Relaxed surfaces of Mo3Re2C4 (R3m)

Miller indices refer to the conventional cell with roughly a = 2.9 Å, c = 40.2 Å. A slab's termination, or an adsorbate's site, needn't be the most stable one. Unless it was free, the lattice is the bulk crystal's, which may come from another functional.

A (10-11) slab (20 C, 15 Mo and 10 Re atoms), relaxed in r2SCAN with the first 15 atoms held:
45
Lattice="2.8798 0 0 -1.4399 13.5166 0 0 0 25.9769" pbc="T T F"
C 0 1.631 10.868
C 1.44 12.298 11.043
C 1.44 9.442 11.219
Re 0 5.93 12.268
Mo 0 3.131 12.441
Mo 0 0.303 12.615
Mo 1.44 10.991 12.79
Re 1.44 8.19 12.962
C 1.44 4.662 13.18
C 1.44 1.784 13.357
C 0 12.451 13.532
C 0 9.595 13.708
Re 1.44 6.083 14.758
Mo 1.44 3.284 14.93
Mo 1.44 0.457 15.104
Mo 0 2.847 7.515
Re 0.002 5.663 7.475
Mo 0 0.007 7.672
Mo 1.44 10.689 7.866
C 1.44 4.317 8.175
Re 1.439 7.808 8.178
C 1.44 1.469 8.339
C 0 12.148 8.531
C 0 9.29 8.562
Re 1.441 5.755 9.8
Mo 1.44 2.968 9.948
Mo 1.44 0.152 10.107
Mo 0 10.85 10.278
Re 0.001 8.044 10.507
C 0 4.488 10.703
Mo 0 11.153 15.289
Re 0 8.335 15.38
C 0 4.8 15.634
C 0 1.934 15.851
C 1.44 12.597 16.031
C 1.44 9.731 16.155
Re 0 6.175 17.22
Mo 0 3.402 17.469
Mo 0 0.611 17.628
Re 1.439 8.549 17.788
Mo 1.44 11.334 17.824
C 1.439 5.017 17.958
C 1.44 2.081 18.153
C 0 12.712 18.332
C 0 9.743 18.471

A (10-11) slab (40 C, 30 Mo and 20 Re atoms), relaxed in r2SCAN with the first 30 atoms held:
90
Lattice="5.7596 0 0 -1.4399 13.5166 0 0 0 27.0262" pbc="T T F"
Mo 0 10.837 11.35
Mo 2.88 10.837 11.35
Re 0 8.036 11.522
Re 2.88 8.036 11.522
C 0 4.509 11.74
C 2.88 4.509 11.74
C 0 1.631 11.917
C 2.88 1.631 11.917
C 1.44 12.298 12.092
C 4.32 12.298 12.092
C 1.44 9.442 12.268
C 4.32 9.442 12.268
Re 0 5.93 13.318
Re 2.88 5.93 13.318
Mo 0 3.131 13.49
Mo 2.88 3.131 13.49
Mo 0 0.303 13.665
Mo 2.88 0.303 13.665
Mo 1.44 10.991 13.839
Mo 4.32 10.991 13.839
Re 1.44 8.19 14.011
Re 4.32 8.19 14.011
C 1.44 4.662 14.229
C 4.32 4.662 14.229
C 1.44 1.784 14.406
C 4.32 1.784 14.406
C 0 12.451 14.582
C 2.88 12.451 14.582
C 0 9.595 14.758
C 2.88 9.595 14.758
C 2.879 9.153 8.301
Re 2.878 5.625 8.5
Re 0.002 5.682 8.52
Mo -0.004 2.846 8.562
Mo 2.882 2.84 8.564
Mo 2.892 0.014 8.727
Mo 5.748 0.014 8.729
Mo 1.439 10.666 8.916
Mo 4.319 10.668 8.915
Re 1.414 7.82 9.132
Re 4.343 7.822 9.134
C 1.439 4.315 9.212
C 4.32 4.315 9.217
C 1.438 1.469 9.398
C 4.321 1.476 9.407
C -0.001 12.172 9.522
C 2.88 12.138 9.568
C 0 9.296 9.696
C 2.879 9.334 9.842
Re 1.452 5.76 10.831
Re 4.308 5.76 10.831
Mo 1.439 2.968 10.993
Mo 4.32 2.969 10.996
Mo 1.439 0.148 11.152
Mo 4.32 0.147 11.16
Re 1.438 6.066 15.799
Re 4.322 6.066 15.8
Mo 1.441 3.271 16
Mo 4.318 3.272 16
Mo 1.44 0.455 16.179
Mo 4.319 0.454 16.177
Mo 0 11.154 16.341
Mo 2.879 11.155 16.331
Re 0 8.337 16.417
Re 2.879 8.356 16.481
C 0 4.782 16.684
C 2.879 4.772 16.685
C -0.001 1.92 16.931
C 2.881 1.917 16.926
C 1.443 12.596 17.088
C 4.316 12.595 17.088
C 1.414 9.745 17.24
C 4.346 9.745 17.24
Re 2.879 6.184 18.241
Re 0 6.177 18.272
Mo -0.001 3.399 18.535
Mo 2.879 3.406 18.538
Mo 0.007 0.608 18.696
Mo 2.873 0.609 18.693
Re 1.506 8.466 18.773
Re 4.252 8.467 18.774
Mo 1.484 11.316 18.861
Mo 4.274 11.319 18.861
C 1.436 5.011 19.01
C 4.323 5.013 19.007
C 1.44 2.057 19.228
C 4.318 2.062 19.22
C 0 12.593 19.375
C 2.878 12.676 19.369
C 2.879 9.677 19.587

A (10-14) slab (20 C, 15 Mo and 10 Re atoms), relaxed in r2SCAN with the first 16 atoms held:
45
Lattice="2.8798 0 0 0 13.8947 0 0 0 26.4734" pbc="T T F"
C 1.44 3.192 11.229
Mo 0 12.698 11.455
C 1.44 0.393 11.919
Mo 0 9.945 12.133
Re 1.44 4.873 12.527
C 1.44 11.516 12.602
Re 0 7.221 12.805
Mo 1.44 2.15 13.198
C 1.44 8.737 13.287
C 0 3.789 13.65
Mo 1.44 13.294 13.876
C 0 0.99 14.34
Mo 1.44 10.542 14.554
Re 0 5.47 14.948
C 0 12.112 15.024
Re 1.44 7.817 15.226
Mo 0 8.842 7.384
Re 1.44 3.786 7.843
C 1.44 10.267 7.846
Re 0 6.009 8.163
C 1.44 7.547 8.319
Mo 1.44 0.992 8.396
C 0 2.562 8.762
Mo 1.44 12.079 9.013
C 0 13.66 9.424
Mo 1.44 9.345 9.709
Re 0 4.266 10.115
C 0 10.939 10.184
Re 1.44 6.641 10.427
Mo 0 1.544 10.763
C 0 8.135 10.86
Mo 0 2.746 15.641
C 0 9.341 15.679
C 1.44 4.371 16.052
Mo 0 13.883 16.276
C 1.44 1.577 16.77
Mo 0 11.195 17.038
Re 1.44 5.999 17.369
Re 0 8.46 17.498
C 1.44 12.768 17.464
C 1.44 9.801 17.909
Mo 1.44 3.321 18.087
C 0 4.951 18.291
Mo 1.44 0.621 18.657
C 0 2.011 18.982

A (0001) slab (4 C, 3 Mo and 2 Re atoms), relaxed in r2SCAN:
9
Lattice="2.8798 0 0 -1.4399 2.494 0 0 0 25.8584" pbc="T T F"
Re 0 0 7.335
C 0 1.663 8.606
Mo 0 0 10.103
C 0 1.663 11.507
Mo 0 0 12.935
C 0 1.663 14.363
Mo 0 0 15.767
C 0 1.663 17.264
Re 0 0 18.535

A (01-12) slab (20 C, 15 Mo and 10 Re atoms), relaxed in r2SCAN with the first 16 atoms held:
45
Lattice="2.8798 0 0 0 13.593 0 0 0 26.5239" pbc="T T F"
Re 1.44 4.676 11.145
C 0 11.161 11.106
C 0 0.401 11.456
C 0 3.263 11.808
Re 0 6.771 12.24
Mo 0 9.556 12.584
Mo 0 12.369 12.93
C 1.44 8.016 13.232
Mo 0 1.588 13.277
Re 0 4.371 13.62
C 1.44 10.856 13.582
C 1.44 0.096 13.931
C 1.44 2.958 14.283
Re 1.44 6.466 14.716
Mo 1.44 9.251 15.059
Mo 1.44 12.064 15.406
Re 0 7.192 7.564
Mo 0 10.151 7.708
Mo 0 12.94 7.998
C 1.44 8.578 8.062
Mo 0 2.202 8.377
C 1.44 11.47 8.62
Re 0 4.962 8.765
C 1.44 0.692 8.928
C 1.44 3.536 9.271
Re 1.44 7.08 9.821
Mo 1.44 9.876 10.093
Mo 1.44 12.678 10.437
Mo 1.44 1.885 10.782
C 0 8.342 10.759
C 0 7.711 15.672
Mo 1.44 1.277 15.759
Re 1.44 4.078 16.053
C 0 10.548 16.062
C 0 13.38 16.416
C 0 2.661 16.707
Re 0 6.211 17.179
Mo 0 8.973 17.583
Mo 0 11.752 17.914
C 1.44 7.346 17.959
Mo 0 0.923 18.28
C 1.44 10.252 18.347
Re 0 3.678 18.441
C 1.44 13.122 18.706
C 1.44 2.492 19.042

A (10-17) slab (20 C, 15 Mo and 10 Re atoms), relaxed in r2SCAN with the first 18 atoms held:
45
Lattice="2.8798 0 0 -1.4399 14.6925 0 0 0 25.1398" pbc="T T F"
Mo 0 7.148 10.758
Mo 1.44 13.339 10.804
C 1.44 0.338 10.98
C 1.44 8.774 10.962
Re 0 4.571 11.87
Mo 1.44 10.738 11.926
Re 1.44 2.21 11.983
C 1.44 6.146 12.096
C 0 12.383 12.122
Mo 1.44 8.135 13.048
Mo 0 14.327 13.094
C 0 1.326 13.27
C 0 9.761 13.253
Re 1.44 5.559 14.16
Mo 0 11.726 14.216
Re 0 3.198 14.273
C 0 7.134 14.386
C 1.44 13.371 14.412
Mo 1.44 8.884 7.4
Re 1.44 0.33 7.517
Re 0 2.649 7.539
C 1.44 4.11 7.605
C 0 10.356 7.631
Mo 1.44 6.131 8.451
Mo 0 12.335 8.487
C 0 7.744 8.602
C 1.44 13.991 8.624
Mo 0 9.745 9.634
Re 0 1.22 9.699
Re 1.44 3.594 9.674
C 0 5.202 9.799
C 1.44 11.409 9.834
Mo 0 9.128 15.317
Mo 0 0.599 15.37
C 1.44 2.285 15.533
C 1.44 10.756 15.541
Re 0 6.567 16.319
Re 1.44 4.154 16.554
Mo 1.44 12.738 16.562
C 1.44 8.12 16.688
C 0 14.415 16.719
Mo 1.44 10.13 17.548
Mo 1.44 1.638 17.578
C 0 3.159 17.625
C 0 11.548 17.639
